Relaxed structures: RaSrCdSb2

Films of RaSrCdSb2 were cut with (010) or (110) faces. Each has the bulk's composition, and bare surfaces. Indices refer to the conventional cell of the ordered crystal (Cmc21). The in-plane lattice was held at the bulk's, and all atoms relaxed.

RaSrCdSb2 (Cmc21), relaxed in PBEsol:
{"group": "Cmc2_1", "cell": {"a": 4.837, "b": 18.818, "c": 7.742}, "sites": [["Cd", "4a", 0, 0.4093, 0.867], ["Ra", "4a", 0, 0.2017, 0.0099], ["Sb", "4a", 0, 0.1636, 0.4652], ["Sb", "4a", 0, 0.4395, 0.489], ["Sr", "4a", 0, 0.0217, 0.7049]]}

The (010) surface of RaSrCdSb2 (Cmc21), 9.4 Å film, relaxed in HSE06:
10
Lattice="7.8891 0 0 0 4.8854 0 0 0 20.5936" pbc="T T F"
Ra 0.158 2.443 6.688
Sb 3.656 2.443 7.135
Cd 2.904 0 8.41
Sb 7.777 0 9.096
Sr 5.512 2.443 9.874
Sr 1.567 2.443 10.72
Sb 3.832 0 11.498
Cd 6.848 0 12.184
Sb 7.601 2.443 13.458
Ra 4.103 2.443 13.906

The (010) surface of RaSrCdSb2 (Cmc21), 9.4 Å film, relaxed in PBEsol:
10
Lattice="7.7424 0 0 0 4.8373 0 0 0 20.5936" pbc="T T F"
Ra 0.139 2.419 6.721
Sb 3.608 2.419 7.177
Cd 2.855 0 8.466
Sb 7.62 0 9.111
Sr 5.413 2.419 9.896
Sr 1.542 2.419 10.698
Sb 3.748 0 11.483
Cd 6.726 0 12.128
Sb 7.479 2.419 13.416
Ra 4.011 2.419 13.873

The (010) surface of RaSrCdSb2 (Cmc21), 9.4 Å film, relaxed in r2SCAN:
10
Lattice="7.8837 0 0 0 4.8929 0 0 0 20.5936" pbc="T T F"
Ra 0.143 2.446 6.673
Sb 3.662 2.446 7.137
Cd 2.905 0 8.415
Sb 7.771 0 9.097
Sr 5.512 2.446 9.879
Sr 1.57 2.446 10.715
Sb 3.83 0 11.497
Cd 6.847 0 12.178
Sb 7.604 2.446 13.456
Ra 4.084 2.446 13.92

The (110) surface of RaSrCdSb2 (Cmc21), 9.4 Å film, relaxed in HSE06:
20
Lattice="7.8891 0 0 0 9.8505 0 0 0 22.1665" pbc="T T F"
Sr 1.449 9.485 6.722
Sb 7.672 6.849 7.02
Ra 4.212 6.273 7.424
Sb 7.808 1.79 8.409
Cd 2.725 2.241 8.68
Cd 6.815 8.842 8.911
Sb 3.896 9.429 8.92
Ra 0.156 4.988 9.981
Sb 3.686 4.332 10.278
Sr 5.539 1.767 10.839
Sr 1.594 0.675 11.328
Sb 7.63 7.961 11.888
Ra 4.101 7.304 12.185
Sb 7.841 2.864 13.247
Cd 2.87 3.451 13.256
Cd 6.669 0.201 13.486
Sb 3.864 0.652 13.758
Ra 0.267 6.019 14.742
Sb 3.727 5.444 15.146
Sr 5.393 2.808 15.445

The (110) surface of RaSrCdSb2 (Cmc21), 9.4 Å film, relaxed in PBEsol:
20
Lattice="7.7424 0 0 0 9.715 0 0 0 22.1665" pbc="T T F"
Sr 1.436 9.365 6.74
Sb 7.56 6.727 7.071
Ra 4.103 6.15 7.47
Sb 7.626 1.767 8.412
Cd 2.678 2.21 8.682
Sb 3.825 9.277 8.944
Cd 6.717 8.698 8.957
Ra 0.134 4.903 10.014
Sb 3.625 4.26 10.319
Sr 5.437 1.699 10.859
Sr 1.566 0.709 11.307
Sb 7.496 7.864 11.848
Ra 4.005 7.22 12.153
Sb 7.696 2.847 13.222
Cd 2.846 3.426 13.209
Cd 6.549 0.199 13.484
Sb 3.754 0.641 13.754
Ra 0.232 5.974 14.696
Sb 3.689 5.396 15.096
Sr 5.308 2.758 15.427

The (110) surface of RaSrCdSb2 (Cmc21), 9.4 Å film, relaxed in r2SCAN:
20
Lattice="7.8837 0 0 0 9.8762 0 0 0 22.1665" pbc="T T F"
Sr 1.454 9.522 6.716
Sb 7.681 6.871 7.024
Ra 4.193 6.276 7.412
Sb 7.796 1.795 8.406
Cd 2.719 2.24 8.687
Cd 6.82 8.859 8.919
Sb 3.897 9.45 8.917
Ra 0.143 4.996 9.988
Sb 3.688 4.333 10.285
Sr 5.536 1.759 10.841
Sr 1.595 0.689 11.326
Sb 7.63 7.991 11.881
Ra 4.085 7.329 12.179
Sb 7.838 2.875 13.249
Cd 2.879 3.466 13.247
Cd 6.66 0.208 13.479
Sb 3.854 0.654 13.761
Ra 0.251 6.048 14.755
Sb 3.739 5.454 15.143
Sr 5.396 2.803 15.451
